Relaxed structures: Pm-3m ScPd3(100) on R-3m NaErS2(10-14)

2 cells of ScPd3(100) on 1 of NaErS2(10-14), with [010] along [1-210]; the film is strained by +0.3% and −1.3% in the plane and +0.7% along its normal. The learned potential PET-MAD placed the film on the substrate, for up to three pairs of terminations. DFT then relaxed up to 6 Å on each side of the interface, with the rest of the substrate held and the rest of the film rigid, and the same atoms of each slab alone.

The interface (7 Er, 7 Na, 18 Pd, 14 S and 6 Sc atoms), relaxed in r2SCAN+rVV10:
52
Lattice="3.914 0 0 0 7.9543 0 0 0 43.2" pbc="T T F"
S 1.96 6.401 6.815
Na 0.003 4.329 6.941
S 1.958 2.152 7.022
Er 0.001 0.222 7.109
Na 1.956 6.241 9.747
S 0 0.381 9.754
Er 1.957 2.307 9.755
S 3.913 4.182 9.847
S 1.957 2.354 12.522
Na 0 0.251 12.601
Er 0 4.228 12.601
S 1.957 6.102 12.681
S 0 4.28 15.312
Na 1.957 2.177 15.391
Er 1.957 6.154 15.391
S 0 0.073 15.47
S 1.957 6.206 18.101
Er 0 0.125 18.18
Na 0 4.103 18.18
S 1.957 1.999 18.259
S 0.001 0.187 20.888
Er 1.958 2.068 20.98
Na 1.958 6.017 20.98
S 0.002 3.914 21.113
S 1.96 2.077 23.737
Na 0.003 7.921 23.685
S 1.96 5.878 23.832
Er 0.003 4.016 23.882
Sc 1.962 1.965 26.379
Sc 1.962 5.965 26.397
Pd 0.005 0.001 26.584
Pd 0.005 3.954 26.591
Pd 0.006 1.972 28.428
Pd 1.963 3.965 28.42
Pd 0.006 5.959 28.419
Pd 1.963 7.946 28.434
Sc 1.963 1.976 30.418
Pd 0.006 3.967 30.412
Sc 1.963 5.958 30.416
Pd 0.006 7.943 30.424
Pd 0.005 1.978 32.376
Pd 1.963 3.967 32.377
Pd 0.005 5.956 32.376
Pd 1.963 7.944 32.377
Pd 0.006 3.969 34.347
Pd 0.006 7.946 34.347
Sc 1.964 1.979 34.419
Sc 1.964 5.956 34.419
Pd 0.004 1.979 36.289
Pd 1.962 3.967 36.292
Pd 0.004 5.957 36.289
Pd 1.962 7.945 36.292

The strained slab of Pm-3m ScPd3(100) alone (18 Pd and 6 Sc atoms), relaxed in r2SCAN+rVV10:
24
Lattice="3.914 0 0 0 7.9543 0 0 0 23.04" pbc="T T F"
Pd 0.008 3.973 6.607
Pd 0.008 7.95 6.607
Sc 1.966 1.984 6.712
Sc 1.966 5.962 6.712
Pd 0.009 1.984 8.546
Pd 1.965 3.973 8.544
Pd 0.009 5.962 8.546
Pd 1.965 7.95 8.544
Sc 1.965 1.985 10.558
Pd 0.009 3.973 10.552
Sc 1.965 5.962 10.558
Pd 0.009 7.95 10.552
Pd 0.008 1.984 12.515
Pd 1.966 3.973 12.515
Pd 0.008 5.962 12.515
Pd 1.966 7.95 12.515
Pd 0.008 3.975 14.486
Pd 0.008 7.952 14.486
Sc 1.966 1.985 14.558
Sc 1.966 5.962 14.558
Pd 0.007 1.985 16.428
Pd 1.965 3.973 16.43
Pd 0.007 5.963 16.428
Pd 1.965 7.95 16.43

The interface (7 Er, 7 Na, 18 Pd, 14 S and 6 Sc atoms), relaxed in r2SCAN+rVV10:
52
Lattice="3.914 0 0 0 7.9543 0 0 0 43.2" pbc="T T F"
S 1.96 6.401 7.025
S 1.958 2.152 7.231
Na 0.003 4.329 7.151
Er 0.001 0.222 7.319
S 0 0.381 9.964
Er 1.957 2.307 9.964
Na 1.956 6.241 9.957
S 3.913 4.182 10.057
S 1.957 2.354 12.732
Na 0 0.251 12.811
Er 0 4.228 12.811
S 1.957 6.102 12.89
S 0 4.28 15.521
Na 1.957 2.177 15.6
Er 1.957 6.154 15.6
S 0 0.073 15.68
S 1.957 6.206 18.311
Er 0 0.125 18.39
Na 0 4.103 18.39
S 1.957 1.999 18.469
S 3.912 0.188 21.096
Er 1.954 2.072 21.201
Na 1.954 6.029 21.208
S 3.911 3.937 21.292
Na 3.901 0.035 23.845
S 1.95 2.085 23.942
Er 3.901 4.03 24.017
S 1.951 5.904 24.186
Pd 1.901 0.309 26.24
Pd 1.902 4.254 26.235
Pd 3.849 6.227 26.229
Pd 3.856 2.253 26.263
Pd 3.861 0.237 28.227
Sc 1.903 2.226 28.201
Pd 3.863 4.224 28.23
Sc 1.903 6.238 28.173
Pd 1.903 0.251 30.205
Pd 3.86 2.243 30.207
Pd 1.903 4.234 30.203
Pd 3.86 6.216 30.202
Pd 3.859 0.256 32.177
Sc 1.904 2.242 32.156
Pd 3.859 4.233 32.177
Sc 1.904 6.219 32.156
Pd 1.902 0.253 34.178
Pd 3.86 2.243 34.179
Pd 1.902 4.23 34.178
Pd 3.86 6.22 34.179
Pd 3.855 0.252 36.106
Sc 1.903 2.243 36.118
Pd 3.855 4.229 36.106
Sc 1.903 6.221 36.118

The strained slab of Pm-3m ScPd3(100) alone (18 Pd and 6 Sc atoms), relaxed in r2SCAN+rVV10:
24
Lattice="3.914 0 0 0 7.9543 0 0 0 23.04" pbc="T T F"
Pd 1.902 0.26 6.596
Pd 3.859 2.249 6.606
Pd 1.902 4.237 6.596
Pd 3.859 6.226 6.606
Pd 3.859 0.26 8.53
Sc 1.902 2.248 8.514
Pd 3.859 4.237 8.53
Sc 1.902 6.226 8.514
Pd 1.902 0.26 10.515
Pd 3.859 2.249 10.517
Pd 1.902 4.237 10.515
Pd 3.859 6.226 10.517
Pd 3.859 0.261 12.491
Sc 1.903 2.247 12.469
Pd 3.859 4.238 12.491
Sc 1.903 6.224 12.469
Pd 1.902 0.258 14.492
Pd 3.86 2.248 14.493
Pd 1.902 4.235 14.492
Pd 3.86 6.225 14.493
Pd 3.855 0.257 16.42
Sc 1.903 2.249 16.431
Pd 3.855 4.235 16.42
Sc 1.903 6.226 16.431
